Relaxed structures: Fm-3m MnSe(100) on P2/c GdTaO4(001)

2 cells of MnSe(100) on 2 of GdTaO4(001), with [011] along [110]; the film is strained by +1.2% and −4.8% in the plane and +1.3% along its normal. The learned potential PET-MAD placed the film on the substrate, for up to three pairs of terminations. DFT then relaxed up to 6 Å on each side of the interface, with the rest of the substrate held and the rest of the film rigid, and the same atoms of each slab alone.

The interface (14 Gd, 36 Mn, 56 O, 36 Se and 14 Ta atoms), relaxed in r2SCAN+rVV10:
156
Lattice="5.141 5.4617 0 -5.141 5.4617 0 0 0 56" pbc="T T F"
O 0.25 2.74 7.073
O 0.25 8.201 7.073
O -1.765 5.14 7.256
O 3.376 5.14 7.256
Ta -0.659 3.945 8.12
Ta -0.659 9.406 8.12
Gd -3.26 6.756 8.172
Gd 1.881 6.756 8.172
O -4.474 5.08 8.869
O 0.667 5.08 8.869
O -1.979 2.975 9.21
O -1.979 8.437 9.21
O 0.49 2.45 9.676
O 0.49 7.911 9.676
O -2.045 5.871 9.94
O 3.096 5.871 9.94
Ta -0.859 1.624 10.764
Gd -3.448 4.163 10.755
Gd 1.693 4.163 10.755
Ta -0.859 7.085 10.764
O 0.291 0.396 11.563
O 0.291 5.858 11.563
O -2.212 2.407 11.979
O -2.212 7.868 11.979
O 0.17 3.023 12.182
O 0.17 8.485 12.182
O -2.359 5.005 12.605
O 2.782 5.005 12.605
Ta -1.178 3.785 13.387
Gd -3.748 6.745 13.387
Gd 1.393 6.745 13.387
Ta -1.178 9.247 13.387
O 0.004 5.005 14.17
O 0.004 10.467 14.17
O -2.512 3.068 14.665
O 2.629 3.068 14.665
O -0.153 2.394 14.755
O -0.153 7.856 14.755
O -2.669 5.918 15.25
O 2.472 5.918 15.25
Ta -1.487 1.676 16.032
Gd 1.083 4.179 16.032
Ta -1.487 7.138 16.032
Gd 1.083 9.64 16.032
O -0.306 0.457 16.815
O -0.306 5.918 16.815
O -2.821 7.856 17.31
O 2.32 7.856 17.31
O -0.463 3.068 17.399
O -0.463 8.53 17.399
O -2.978 5.005 17.895
O 2.163 5.005 17.895
Gd 0.774 1.283 18.677
Ta -1.797 3.785 18.677
Ta 3.344 3.785 18.677
Gd 0.774 6.745 18.677
O -0.615 5.005 19.46
O 4.526 5.005 19.46
O 2.007 3.034 19.9
O 2.007 8.495 19.9
O -0.76 2.405 20.097
O -0.76 7.866 20.097
O -3.251 5.872 20.523
O 1.89 5.872 20.523
Gd 0.474 4.164 21.32
Ta -2.103 7.097 21.322
Ta 3.038 7.097 21.322
Gd 0.474 9.626 21.32
O -0.945 5.875 22.171
O 4.196 5.875 22.171
O 1.705 2.47 22.436
O 1.705 7.932 22.436
O -0.997 2.988 22.838
O -0.997 8.45 22.838
O -3.589 5.074 23.202
O 1.552 5.074 23.202
Ta -2.326 3.9 23.933
Ta 2.815 3.901 23.933
Gd 0.274 1.281 24.016
Gd 0.274 6.743 24.016
O -1.122 5.036 24.804
O 4.019 5.036 24.804
O 1.904 2.662 24.968
O 1.903 8.123 24.968
Se -0.775 2.378 26.803
Se -3.505 5.263 26.849
Se 1.636 5.263 26.849
Se -0.775 7.84 26.804
Mn -0.917 5.082 26.909
Mn 4.224 5.082 26.909
Mn 1.792 2.495 27.038
Mn 1.792 7.957 27.038
Mn -3.498 5.27 29.55
Mn 1.643 5.27 29.55
Mn -0.85 2.395 29.587
Se -0.918 5.151 29.62
Se 4.223 5.151 29.62
Mn -0.85 7.857 29.587
Se 1.718 2.506 29.656
Se 1.718 7.968 29.656
Se -0.879 2.447 32.358
Mn 1.691 2.447 32.358
Se -3.45 5.178 32.358
Mn -0.879 5.178 32.358
Se 1.691 5.178 32.358
Mn 4.262 5.178 32.358
Se -0.879 7.909 32.358
Mn 1.691 7.909 32.358
Mn -0.882 2.45 35.092
Se 1.688 2.45 35.092
Mn -3.453 5.181 35.092
Se -0.882 5.181 35.092
Mn 1.688 5.181 35.092
Se 4.259 5.181 35.092
Mn -0.882 7.912 35.092
Se 1.688 7.912 35.092
Se -0.885 2.454 37.826
Mn 1.685 2.454 37.826
Se -3.456 5.185 37.826
Mn -0.885 5.185 37.826
Se 1.685 5.185 37.826
Mn 4.256 5.185 37.826
Se -0.885 7.915 37.826
Mn 1.685 7.915 37.826
Mn -0.888 2.457 40.56
Se 1.682 2.457 40.56
Mn -3.459 5.188 40.56
Se -0.888 5.188 40.56
Mn 1.682 5.188 40.56
Se 4.253 5.188 40.56
Mn -0.888 7.919 40.56
Se 1.682 7.919 40.56
Se -0.892 2.46 43.294
Mn 1.679 2.46 43.294
Se -3.462 5.191 43.294
Mn -0.891 5.191 43.294
Se 1.679 5.191 43.294
Mn 4.25 5.191 43.294
Se -0.891 7.922 43.294
Mn 1.679 7.922 43.294
Se 1.68 2.457 46.023
Se -0.89 5.187 46.024
Se 4.25 5.187 46.023
Se 1.68 7.918 46.024
Mn -0.89 2.459 46.156
Mn -3.461 5.191 46.156
Mn 1.681 5.19 46.156
Mn -0.89 7.922 46.156
Mn 1.676 2.462 48.684
Mn -0.895 5.193 48.685
Mn 4.246 5.193 48.684
Mn 1.675 7.924 48.685
Se -0.894 2.458 48.927
Se -3.464 5.188 48.928
Se 1.676 5.189 48.927
Se -0.894 7.919 48.928

The strained slab of Fm-3m MnSe(100) alone (36 Mn and 36 Se atoms), relaxed in r2SCAN+rVV10:
72
Lattice="5.141 5.4617 0 -5.141 5.4617 0 0 0 35.84" pbc="T T F"
Se -0.854 2.457 6.835
Se -3.425 5.188 6.836
Se 1.717 5.19 6.835
Se -0.855 7.918 6.835
Mn 1.727 2.434 7.13
Mn -0.842 5.162 7.13
Mn 4.299 5.161 7.13
Mn 1.727 7.896 7.13
Mn -0.888 2.484 9.568
Mn -3.459 5.216 9.57
Mn 1.682 5.217 9.568
Mn -0.888 7.946 9.568
Se 1.689 2.471 9.735
Se -0.881 5.202 9.735
Se 4.26 5.201 9.735
Se 1.69 7.933 9.735
Se -0.865 2.456 12.455
Mn 1.705 2.456 12.455
Se -3.436 5.187 12.455
Mn -0.865 5.187 12.455
Se 1.705 5.187 12.455
Mn 4.276 5.187 12.455
Se -0.865 7.918 12.455
Mn 1.705 7.918 12.455
Mn -0.868 2.459 15.189
Se 1.702 2.459 15.189
Mn -3.439 5.19 15.189
Se -0.868 5.19 15.189
Mn 1.702 5.19 15.189
Se 4.273 5.19 15.189
Mn -0.868 7.921 15.189
Se 1.702 7.921 15.189
Se -0.871 2.462 17.923
Mn 1.699 2.462 17.923
Se -3.442 5.193 17.923
Mn -0.871 5.193 17.923
Se 1.699 5.193 17.923
Mn 4.27 5.193 17.923
Se -0.871 7.924 17.923
Mn 1.699 7.924 17.923
Mn -0.875 2.466 20.657
Se 1.696 2.466 20.657
Mn -3.445 5.197 20.657
Se -0.874 5.197 20.657
Mn 1.696 5.197 20.657
Se 4.267 5.197 20.657
Mn -0.875 7.928 20.657
Se 1.696 7.928 20.657
Se -0.878 2.469 23.392
Mn 1.693 2.469 23.392
Se -3.448 5.2 23.392
Mn -0.878 5.2 23.392
Se 1.693 5.2 23.392
Mn 4.263 5.2 23.392
Se -0.878 7.931 23.392
Mn 1.693 7.931 23.392
Se 1.694 2.465 26.121
Se -0.876 5.196 26.122
Se 4.264 5.196 26.121
Se 1.694 7.927 26.122
Mn -0.876 2.468 26.254
Mn -3.447 5.2 26.254
Mn 1.695 5.199 26.254
Mn -0.877 7.931 26.254
Mn 1.69 2.471 28.782
Mn -0.881 5.202 28.782
Mn 4.26 5.202 28.782
Mn 1.689 7.933 28.782
Se -0.881 2.467 29.024
Se -3.45 5.197 29.025
Se 1.69 5.198 29.024
Se -0.88 7.928 29.025
